Relaxed structures from a DFT study of these cases:
- bis(tert-butylimido)bis(dimethylamido)molybdenum adsorbed on a full inhibitor layer of bis(dimethylamino)dimethylsilane (bound by SiMe2(NMe2)2 + H* → SiC4H12N* + C2H7N; 2.1 per nm²) on amorphous SiO2 with 4.1 OH per nm²
- the reaction O-H* + Mo(NtBu)2(NMe2)2 → O-Mo(NtBu)2(NMe2)* + HNMe2 (Mo(NtBu)2(NMe2)2 = bis(tert-butylimido)bis(dimethylamido)molybdenum) at a full inhibitor layer of bis(dimethylamino)dimethylsilane (bound by SiMe2(NMe2)2 + H* → SiC4H12N* + C2H7N; 2.1 per nm²) on amorphous SiO2 with 4.1 OH per nm²
- the reaction O-[C4H12NSi]* + Mo(NtBu)2(NMe2)2 → O-Mo(NtBu)2(NMe2)* + [C4H12NSi]NMe2 (Mo(NtBu)2(NMe2)2 = bis(tert-butylimido)bis(dimethylamido)molybdenum) at a full inhibitor layer of bis(dimethylamino)dimethylsilane (bound by SiMe2(NMe2)2 + H* → SiC4H12N* + C2H7N; 2.1 per nm²) on amorphous SiO2 with 4.1 OH per nm²
- bis(tert-butylimido)bis(dimethylamido)molybdenum adsorbed on a full inhibitor layer of bis(dimethylamino)dimethylsilane (bound by SiMe2(NMe2)2 + H* → SiC4H12N* + C2H7N; 2.1 per nm²), less one molecule per cell, on amorphous SiO2 with 4.1 OH per nm²
- the reaction O-H* + Mo(NtBu)2(NMe2)2 → O-Mo(NtBu)2(NMe2)* + HNMe2 (Mo(NtBu)2(NMe2)2 = bis(tert-butylimido)bis(dimethylamido)molybdenum) at a full inhibitor layer of bis(dimethylamino)dimethylsilane (bound by SiMe2(NMe2)2 + H* → SiC4H12N* + C2H7N; 2.1 per nm²), less one molecule per cell, on amorphous SiO2 with 4.1 OH per nm²
- the reaction O-[C4H12NSi]* + Mo(NtBu)2(NMe2)2 → O-Mo(NtBu)2(NMe2)* + [C4H12NSi]NMe2 (Mo(NtBu)2(NMe2)2 = bis(tert-butylimido)bis(dimethylamido)molybdenum) at a full inhibitor layer of bis(dimethylamino)dimethylsilane (bound by SiMe2(NMe2)2 + H* → SiC4H12N* + C2H7N; 2.1 per nm²), less one molecule per cell, on amorphous SiO2 with 4.1 OH per nm²

They can include metastable forms and reference structures, such as a clean host or a free molecule. Learned potentials proposed many of the starting structures, and made any amorphous part.

A slab (C8H34N2O60Si31), relaxed in r2SCAN+rVV10 with the first 34 atoms held:
135
Lattice="12.0481 0 0 -0.1842 12.0409 0 0 0 27.5" pbc="T T F"
H 6.495 8.504 6
H 1.397 2.37 6.221
H 5.891 4.253 6.189
H 11.44 11.547 6.235
O 0.269 11.591 6.618
O 0.771 2.226 6.933
O 8.161 3.645 7.092
H 10.633 4.226 7.212
Si 6.606 3.958 7.436
Si 6.571 8.685 7.449
Si 0.771 0.764 7.654
O 7.192 10.182 7.743
H 2.94 4.14 7.884
Si 9.444 3.98 8.027
O 5.941 2.668 8.148
O 7.549 7.546 8.092
O 5.076 8.57 8.086
O 2.237 0.405 8.21
O 6.488 5.182 8.481
O 9.145 0.083 8.704
O 11.695 0.874 8.784
O 9.067 5.368 8.81
O 3.884 10.753 8.875
O 9.703 2.679 8.951
Si 7.654 6.183 8.968
Si 7.948 10.878 9
Si 3.326 0.06 9.347
Si 10.2 1.178 9.301
Si 4.285 9.267 9.312
O 8.806 9.659 9.647
O 2.968 8.441 9.835
O 6.863 11.426 10.101
O 5.329 9.28 10.562
O 2.308 11.819 10.685
Si 3.018 4.295 9.33
O 3.009 5.89 9.472
O 4.473 1.164 9.662
Si 5.365 2.515 9.663
O 4.388 3.748 9.991
O 1.811 3.581 10.144
O 7.318 6.455 10.525
Si 2.847 7.024 10.578
O 6.557 2.634 10.772
O 10.342 1.076 10.899
Si 9.186 9.486 11.224
O 1.401 6.801 11.283
O 11.742 3.254 11.541
O 10.658 10.032 11.522
O 4.13 7.036 11.585
Si 1.312 3.306 11.663
O 9.008 7.973 11.736
Si 7.086 11.493 11.707
O 9.069 3.16 11.838
Si 10.489 2.318 11.924
Si 4.967 8.404 11.92
O 7.964 0.861 12.022
Si 7.601 2.424 11.992
Si 7.667 7.09 11.965
Si 2.004 0.281 12.141
O 8.143 10.351 12.109
O 1.97 1.918 12.217
O 0.316 11.814 12.357
O 6.403 7.964 12.518
O 1.703 4.579 12.623
Si 1.165 6.121 12.743
O 5.839 11.365 12.725
Si 11.413 10.611 12.831
O 3.992 9.257 12.877
O 7.968 5.972 13.07
O 11.704 6.118 13.347
O 2.738 11.604 13.268
O 10.769 1.802 13.409
O 0.241 9.355 13.351
O 7.064 2.787 13.472
H 9.306 3.863 13.571
O 1.933 7.172 13.733
H 5.019 5.622 13.783
O 10.369 11.247 13.915
Si 3.365 10.277 13.973
Si 1.137 8.467 14.37
H 7.984 10.42 14.423
Si 5.936 11.343 14.386
Si 10.298 0.718 14.527
O 9.312 4.216 14.471
Si 8.573 5.662 14.542
H 4.815 4.114 14.671
O 8.725 1.026 14.758
Si 7.364 1.91 14.846
C 4.74 5.2 14.753
O 6.184 0.81 14.938
H 0.978 2.642 14.874
H 3.696 5.471 14.925
Si 11.308 6.449 14.92
O 2.282 9.479 14.893
O 7.139 10.392 14.883
O 4.553 10.736 14.946
O 9.717 6.744 14.966
H 2.362 3.703 15.149
H 6.006 8.223 15.282
O 0.083 7.788 15.402
C 1.591 3.113 15.645
O 7.432 5.601 15.666
O 11.156 0.855 15.864
O 11.712 5.224 15.858
H 7.485 3.756 16.101
Si 5.827 5.904 16.079
H 2.09 2.311 16.195
O 7.266 2.815 16.162
C 5.662 7.739 16.198
H 11.167 1.731 16.356
H 4.619 8.022 16.356
Si 0.515 4.143 16.744
H 4.156 3.703 16.932
H 6.248 8.168 17.013
H 9.706 4.264 17.1
N 11.386 3.057 17.466
N 5.547 5.135 17.579
H 2.236 5.71 17.587
C 4.81 3.904 17.78
H 5.478 3.043 17.902
C 10.092 3.605 17.875
H 9.374 2.794 18.017
C 1.445 5.102 18.035
H 0.853 1.787 18.212
C 11.935 2.193 18.518
H 6.954 6.379 18.529
H 0.768 5.777 18.565
H 11.263 1.348 18.689
H 4.186 3.984 18.677
C 6.398 5.457 18.709
H 10.163 4.17 18.815
H 1.916 4.449 18.771
H 7.127 4.658 18.905
H 0.016 2.73 19.466
H 5.804 5.596 19.621

A slab (C20H64MoN6O60Si31), relaxed in r2SCAN+rVV10 with the first 34 atoms held:
182
Lattice="12.0481 0 0 -0.1842 12.0409 0 0 0 30" pbc="T T F"
H 6.495 8.504 6
H 1.397 2.37 6.221
H 5.891 4.253 6.189
H 11.44 11.547 6.236
O 0.269 11.591 6.618
O 0.771 2.226 6.933
O 8.161 3.645 7.092
H 10.633 4.226 7.212
Si 6.606 3.958 7.436
Si 6.571 8.685 7.449
Si 0.771 0.764 7.654
O 7.192 10.182 7.744
H 2.94 4.14 7.884
Si 9.444 3.98 8.027
O 5.941 2.668 8.148
O 7.549 7.546 8.092
O 5.076 8.57 8.086
O 2.237 0.405 8.21
O 6.488 5.182 8.481
O 9.145 0.083 8.704
O 11.695 0.874 8.784
O 9.067 5.368 8.81
O 3.884 10.753 8.875
O 9.703 2.679 8.951
Si 7.654 6.183 8.968
Si 7.948 10.878 9.001
Si 3.326 0.06 9.346
Si 10.2 1.178 9.301
Si 4.285 9.267 9.312
O 8.806 9.659 9.647
O 2.968 8.441 9.835
O 6.863 11.426 10.101
O 5.329 9.28 10.562
O 2.308 11.819 10.685
Si 3.008 4.3 9.341
O 2.96 5.89 9.527
O 4.474 1.168 9.665
Si 5.369 2.519 9.669
O 4.39 3.755 9.988
O 1.807 3.571 10.153
O 7.303 6.465 10.516
Si 2.816 7.042 10.623
O 6.566 2.634 10.785
O 10.364 1.076 10.897
Si 9.206 9.472 11.211
O 1.391 6.836 11.382
O 10.696 10.001 11.441
O 11.765 3.251 11.603
O 4.116 7.057 11.613
Si 1.337 3.324 11.688
O 9.012 7.962 11.73
Si 7.113 11.488 11.704
O 9.105 3.15 11.847
Si 4.963 8.42 11.925
O 7.999 0.853 12.007
Si 10.518 2.293 11.951
Si 7.636 2.417 11.988
Si 7.656 7.096 11.954
Si 2.02 0.308 12.135
O 8.174 10.346 12.103
O 2.012 1.939 12.228
O 0.321 11.858 12.322
O 6.409 7.992 12.507
O 1.749 4.599 12.63
Si 11.468 10.592 12.732
O 5.88 11.366 12.74
Si 1.19 6.125 12.85
O 4.004 9.298 12.877
O 7.918 5.955 13.045
O 0.397 9.38 13.171
O 2.761 11.652 13.267
O 10.782 1.741 13.429
O 7.132 2.751 13.486
H 9.393 3.951 13.562
O 11.781 6.054 13.566
O 1.979 7.194 13.813
O 10.379 11.155 13.81
H 5.278 4.839 13.967
Si 3.387 10.327 13.97
Si 1.174 8.539 14.321
H 7.939 10.249 14.316
Si 5.978 11.328 14.398
Si 10.347 0.596 14.502
O 9.387 4.315 14.459
Si 8.589 5.734 14.507
O 8.798 0.966 14.803
Si 7.446 1.871 14.85
O 9.66 6.914 14.822
H 5.634 7.923 14.778
H 3.837 5.215 14.906
O 2.294 9.554 14.894
O 7.166 10.348 14.882
O 6.258 0.785 14.975
H 1.201 2.298 15.032
H 0.024 3.623 15.016
C 4.854 4.822 14.975
O 4.574 10.769 14.954
H 1.753 3.963 15.121
Si 11.252 6.62 15.052
H 4.799 3.776 15.284
O 0.019 8.03 15.317
C 0.965 3.283 15.444
O 7.473 5.625 15.658
O 11.264 0.536 15.807
C 5.465 7.678 15.828
H 7.657 3.734 16.047
H 4.41 7.868 16.045
O 7.364 2.816 16.142
Si 5.876 5.897 16.1
O 11.528 5.688 16.311
H 6.065 8.384 16.403
H 11.355 1.246 16.502
H 10.233 3.485 16.489
H 2.083 5.801 16.493
H 9.879 9.424 16.53
H 8.282 7.764 17.008
H 3.237 4.669 17.239
H 2.045 0.963 17.278
H 3.238 2.25 17.31
Si 0.929 3.134 17.288
H 9.434 2.193 17.401
C 2.417 5.366 17.435
H 11.439 9.437 17.35
C 10.183 2.987 17.456
H 5.541 3.431 17.506
C 10.389 9.193 17.474
H 2.182 9.589 17.627
C 2.286 1.925 17.74
N 11.483 2.401 17.793
N 5.676 5.517 17.759
N 10.214 7.798 17.821
C 8.807 7.484 17.928
N 1.283 4.708 18.12
H 2.801 6.168 18.065
H 8.646 6.421 18.096
H 9.863 3.72 18.204
Mo 11.613 6.47 18.231
H 3.316 8.36 18.192
C 5.655 4.17 18.295
H 9.95 9.839 18.251
H 5.66 7.519 18.412
C 2.641 9.153 18.515
H 2.448 1.756 18.805
H 6.58 3.929 18.836
C 5.658 6.507 18.813
N 0.773 7.623 18.756
H 8.348 8.052 18.754
H 10.665 0.8 18.874
C 11.392 1.608 19.014
H 4.822 4.059 19.003
H 3.233 9.924 19.015
H 0.277 10.318 19.081
H 0.304 1.157 19.262
H 4.757 6.388 19.432
C 1.684 4.42 19.513
H 6.521 6.409 19.485
C 1.566 8.601 19.46
H 2.654 3.914 19.557
N 10.806 5.649 19.567
H 11.056 2.213 19.866
C 0.661 9.753 19.929
H 0.934 3.793 19.991
H 1.75 5.351 20.074
H 8.237 5.326 20.186
H 2.904 7.163 20.392
H 9.078 3.8 20.478
H 11.862 9.369 20.498
H 1.236 10.431 20.564
C 2.221 7.959 20.688
H 9.397 7.552 20.773
C 8.933 4.815 20.852
C 10.269 5.568 20.906
H 2.794 8.708 21.24
C 10.049 6.989 21.442
H 1.462 7.541 21.351
H 11.371 3.794 21.517
H 11.004 7.511 21.506
H 8.483 4.759 21.846
C 11.224 4.824 21.845
H 0.146 5.321 21.885
H 9.596 6.958 22.436
H 10.805 4.801 22.854

A slab (C14H46MoN4O60Si30), relaxed in r2SCAN+rVV10 with the first 34 atoms held:
155
Lattice="12.0481 0 0 -0.1842 12.0409 0 0 0 30" pbc="T T F"
H 6.495 8.504 6
H 1.397 2.37 6.221
H 5.891 4.253 6.189
H 11.44 11.547 6.236
O 0.269 11.591 6.618
O 0.771 2.226 6.933
O 8.161 3.645 7.092
H 10.633 4.226 7.212
Si 6.606 3.958 7.436
Si 6.571 8.685 7.449
Si 0.771 0.764 7.654
O 7.192 10.182 7.744
H 2.94 4.14 7.884
Si 9.444 3.98 8.027
O 5.941 2.668 8.148
O 7.549 7.546 8.092
O 5.076 8.57 8.086
O 2.237 0.405 8.21
O 6.488 5.182 8.481
O 9.145 0.083 8.704
O 11.695 0.874 8.784
O 9.067 5.368 8.81
O 3.884 10.753 8.875
O 9.703 2.679 8.951
Si 7.654 6.183 8.968
Si 7.948 10.878 9.001
Si 3.326 0.06 9.346
Si 10.2 1.178 9.301
Si 4.285 9.267 9.312
O 8.806 9.659 9.647
O 2.968 8.441 9.835
O 6.863 11.426 10.101
O 5.329 9.28 10.562
O 2.308 11.819 10.685
Si 3.019 4.301 9.334
O 3.004 5.894 9.481
O 4.473 1.166 9.662
Si 5.367 2.516 9.667
O 4.393 3.752 9.989
O 1.815 3.591 10.155
O 7.31 6.463 10.518
Si 2.84 7.029 10.59
O 6.548 2.627 10.796
O 10.34 1.071 10.897
Si 9.187 9.481 11.221
O 1.404 6.802 11.31
O 11.743 3.248 11.533
O 10.658 10.037 11.497
O 4.13 7.047 11.587
Si 1.312 3.314 11.673
O 9.01 7.968 11.737
Si 7.089 11.487 11.708
O 9.069 3.157 11.834
Si 10.489 2.317 11.914
Si 4.969 8.411 11.925
O 7.977 0.85 12.02
Si 7.609 2.412 12.004
Si 7.666 7.085 11.961
Si 2.007 0.295 12.135
O 8.146 10.344 12.113
O 1.985 1.93 12.22
O 0.307 11.849 12.32
O 6.407 7.966 12.518
O 1.678 4.579 12.646
O 5.849 11.364 12.736
Si 1.144 6.121 12.771
Si 11.449 10.61 12.783
O 3.995 9.266 12.882
O 7.962 5.942 13.039
O 0.33 9.374 13.24
O 2.726 11.609 13.267
O 10.765 1.792 13.398
H 5.107 5.708 13.377
O 11.675 6.135 13.353
O 7.107 2.744 13.506
H 9.349 3.864 13.588
O 1.912 7.165 13.77
O 10.427 11.214 13.912
H 5.052 4.075 14.026
Si 3.356 10.284 13.976
C 4.821 5.118 14.247
Si 1.127 8.491 14.345
H 3.739 5.214 14.362
H 7.928 10.282 14.368
Si 5.94 11.316 14.397
Si 10.332 0.683 14.494
O 9.327 4.221 14.485
Si 8.544 5.645 14.527
O 8.77 0.957 14.781
Si 7.419 1.864 14.875
Si 11.263 6.505 14.918
O 9.653 6.765 14.943
O 2.271 9.492 14.897
O 7.115 10.319 14.881
O 6.234 0.77 14.975
O 4.539 10.749 14.952
O -0.02 7.913 15.331
H 5.935 8.142 15.389
O 7.348 5.552 15.6
O 11.235 0.835 15.825
Si 5.673 5.715 15.776
O 11.755 5.365 15.926
H 4.009 3.392 15.965
H 4.331 7.755 16.028
H 7.527 3.712 16.123
C 5.395 7.517 16.103
H 11.221 1.701 16.248
O 7.377 2.76 16.2
C 4.4 3.515 16.974
N 5.17 4.741 17.091
H 5.723 7.818 17.102
H 5.009 2.634 17.21
H 9.973 8.843 17.624
H 3.544 3.537 17.66
H 8.193 7.161 17.69
Mo 11.503 5.455 17.873
H 9.668 1.561 18.022
H 3.454 6.299 18.125
H 11.605 8.403 18.142
N 10.197 6.842 18.204
H 8.556 5.552 18.337
C 10.547 8.246 18.343
H 0.131 1.615 18.44
C 5.773 4.883 18.399
C 8.785 6.61 18.431
H 2.686 7.877 18.35
N 10.811 3.956 18.472
H 6.207 5.877 18.52
H 6.562 4.136 18.57
N 0.879 5.978 18.73
C 3.054 6.99 18.869
C 9.513 1.993 19.012
H 8.595 2.579 18.978
H 5.023 4.756 19.187
C 11.996 2.056 19.421
C 10.699 2.872 19.421
H 8.49 6.958 19.431
H 10.311 8.604 19.354
H 3.862 7.29 19.54
H 9.383 1.177 19.727
H 0.795 2.694 19.677
H 2.762 4.337 19.68
C 1.918 6.333 19.659
H 11.931 1.246 20.151
H 0.997 8.234 20.168
C 2.412 5.085 20.393
C 1.334 7.328 20.671
C 10.451 3.468 20.812
H 9.54 4.069 20.806
H 1.605 4.648 20.983
H 11.284 4.111 21.101
H 3.235 5.339 21.065
H 0.484 6.883 21.192
H 2.093 7.601 21.407
H 10.341 2.675 21.555
